Relaxed point defects in Be3SSe2 (Imm2)

Each is one defect in a periodic cell, named by the atoms that it adds and removes. Nearby atoms may have rearranged, and its site needn't be the most stable one. Unless it was free, the lattice is the bulk crystal's, which may come from another functional.

Li in place of one Be atom (Be26LiS9Se18, charge +1), relaxed in r2SCAN+rVV10:
54
Lattice="-5.359 -5.358 -7.5727 5.359 -5.358 -7.5727 -5.359 -5.358 7.5727" pbc="T T T"
Se -1.742 -8.935 -12.572
Se 1.74 -8.936 -12.569
Be -1.766 -10.715 -11.24
S -3.567 -10.716 -10.088
S -0.001 -10.715 -10.004
Se -0.002 -7.214 -9.848
Be -3.579 -12.472 -8.949
Be -3.58 -8.959 -8.949
Be -0.001 -9.055 -8.744
Se -1.857 -12.502 -7.502
Se -1.857 -8.929 -7.502
S -1.821 -5.357 -7.493
S 1.819 -5.358 -7.494
Li -5.384 -10.716 -6.722
Be -5.359 -14.392 -6.38
Be -1.485 -10.715 -6.448
Be -5.357 -7.04 -6.38
Be -1.815 -7.062 -6.271
Be 1.815 -7.061 -6.271
S -0.005 -10.715 -5.032
Se -7.1 -7.137 -4.998
Se -3.618 -7.138 -4.997
Se -0.001 -7.127 -5.015
Se -0.001 -3.588 -5.015
S -6.439 -10.714 -4.714
S -4.276 -10.717 -4.715
Be 0 -8.967 -3.825
Be -6.996 -12.494 -3.711
Be -3.725 -12.493 -3.711
Be -6.993 -8.936 -3.711
Be -3.722 -8.939 -3.711
Be -3.593 -5.358 -3.666
Be 0 -5.357 -3.677
Se -8.878 -12.44 -2.577
Se -1.844 -12.441 -2.576
Se -8.875 -8.991 -2.578
Se -1.842 -8.99 -2.575
S -1.793 -5.357 -2.513
Se -5.359 -8.859 -2.275
Be -1.776 -7.114 -1.375
Be -1.776 -3.601 -1.374
Be -8.927 -10.715 -1.171
Be -1.791 -10.715 -1.171
Be -5.359 -7.017 -1.171
Be -5.359 -10.715 -1.027
Se 0.002 -7.343 -0.165
Se 0.002 -3.373 -0.164
Se -3.503 -7.143 0.071
Se -3.503 -3.571 0.071
Be -3.889 -5.358 1.121
Be -7.175 -9.011 1.302
Be -3.545 -9.012 1.301
Be -5.36 -7.106 3.747
S -5.359 -5.358 7.564

Li in place of one Be atom (Be71LiS24Se48, charge -1), relaxed in r2SCAN+rVV10:
144
Lattice="0 10.7159 10.097 0 10.7159 -10.097 -10.718 0 10.097" pbc="T T T"
S 0 10.69 -10.066
Be -1.789 10.729 -6.2
Se 0 7.133 -5.006
S -3.579 10.725 -5.022
S 0 10.724 -5.025
Se 0 14.308 -5.027
Be -3.572 9.017 -3.799
Be 0 9.014 -3.796
Be -3.588 12.429 -3.785
Be 0 12.444 -3.81
Be 0 16.074 -3.681
Be 0 5.358 -3.649
S -1.784 5.358 -2.486
Se -5.351 8.951 -2.477
Se -1.797 8.964 -2.507
Se -5.366 12.481 -2.477
Se -1.787 12.495 -2.496
S -1.787 16.074 -2.495
Be -1.77 3.621 -1.274
Be -5.348 7.075 -1.26
Be -1.77 7.095 -1.274
Be -5.37 14.357 -1.259
Be -1.787 14.361 -1.276
Be -1.787 17.787 -1.276
Be -8.935 10.709 -1.146
Be -5.359 10.716 -1.128
Be -1.782 10.723 -1.145
Se 0 3.5 -0.034
Se -3.572 3.585 0.04
Se -7.151 7.128 0.035
Se -3.572 7.131 0.039
Se 0 7.216 -0.034
S -7.149 10.712 0.038
S -3.569 10.72 0.038
S 0 10.743 0.032
Se -7.146 14.301 0.04
Se -3.567 14.304 0.035
Se 0 14.308 0.033
Se -3.568 17.844 0.035
Se 0 17.84 0.033
Be 0 1.716 1.22
Be 0 9 1.22
Be 0 12.441 1.25
Be 0 19.707 1.25
Be -7.149 8.998 1.255
Be -3.566 8.995 1.254
Be -7.152 12.437 1.254
Be -3.569 12.434 1.255
Be -3.611 5.358 1.413
Be -3.551 16.074 1.388
Be 0 16.074 1.383
Li 0.001 5.358 1.454
Se -1.786 1.779 2.558
S -5.409 5.358 2.565
S -1.956 5.358 2.646
Se -8.935 8.939 2.562
Se -5.362 8.941 2.557
Se -1.786 8.938 2.558
Se -8.932 12.494 2.558
Se -5.356 12.491 2.557
Se -1.783 12.493 2.562
S -5.309 16.074 2.565
S -1.773 16.074 2.563
Se -1.783 19.655 2.562
Be -5.372 3.645 3.785
Be -1.828 3.658 3.789
Be -8.936 7.074 3.785
Be -5.372 7.072 3.785
Be -1.828 7.058 3.789
Be -8.89 14.374 3.789
Be -5.346 14.361 3.785
Be -1.782 14.358 3.785
Be -5.346 17.788 3.785
Be -1.783 17.79 3.785
Be -8.929 10.729 3.897
Be -5.359 10.716 3.898
Be -1.789 10.703 3.898
Se -7.154 3.58 5.094
Se -3.601 3.573 5.113
Se -7.154 7.136 5.094
Se -3.601 7.144 5.113
Se 0 7.124 5.07
S -7.139 10.725 5.075
S -3.579 10.707 5.075
S 0 10.709 5.072
Se -7.116 14.289 5.113
Se -3.564 14.296 5.094
Se 0 14.299 5.091
Se -7.117 17.86 5.113
Se -3.565 17.852 5.094
Be -7.146 1.699 6.298
Be -7.146 9.017 6.298
Be -3.588 9.003 6.313
Be 0 8.987 6.287
Be -7.131 12.429 6.312
Be -3.572 12.415 6.298
Be 0 12.418 6.301
Be -7.13 19.719 6.313
Be -7.157 5.358 6.443
Be -3.586 5.358 6.44
Be -7.131 16.074 6.44
Be -3.56 16.074 6.443
Se -8.922 1.753 7.59
S -8.934 5.358 7.611
S -5.368 5.358 7.619
Se -1.787 8.937 7.602
Se -8.922 8.964 7.59
Se -5.367 8.951 7.62
Se -8.931 12.495 7.602
Se -5.352 12.481 7.62
Se -1.796 12.469 7.59
S -8.931 16.074 7.602
S -5.35 16.074 7.618
Se -8.931 19.653 7.602
Be -8.948 3.621 8.823
Be -8.948 7.095 8.823
Be -5.37 7.075 8.837
Be -8.931 14.361 8.821
Be -5.348 14.357 8.837
Be -8.931 17.787 8.821
Be -8.936 10.723 8.952
Be -5.359 10.716 8.969
Be -1.782 10.709 8.951
Se -7.146 7.131 10.136
S -7.149 10.72 10.135
S -3.569 10.712 10.135
Se -7.15 14.304 10.132
Be -7.152 8.995 11.351
Be -3.569 8.998 11.352
Be -7.15 12.434 11.352
Be -3.566 12.437 11.351
Be -7.107 5.358 11.51
Be -7.166 16.074 11.485
S -8.761 5.358 12.744
Se -8.932 8.938 12.655
Se -5.356 8.941 12.654
Se -8.935 12.493 12.659
Se -5.363 12.491 12.654
S -8.945 16.074 12.66
Be -8.89 7.058 13.886
Be -8.936 14.358 13.882
Be -8.929 10.703 13.994
Be -5.359 10.716 13.995
S -7.139 10.707 15.172
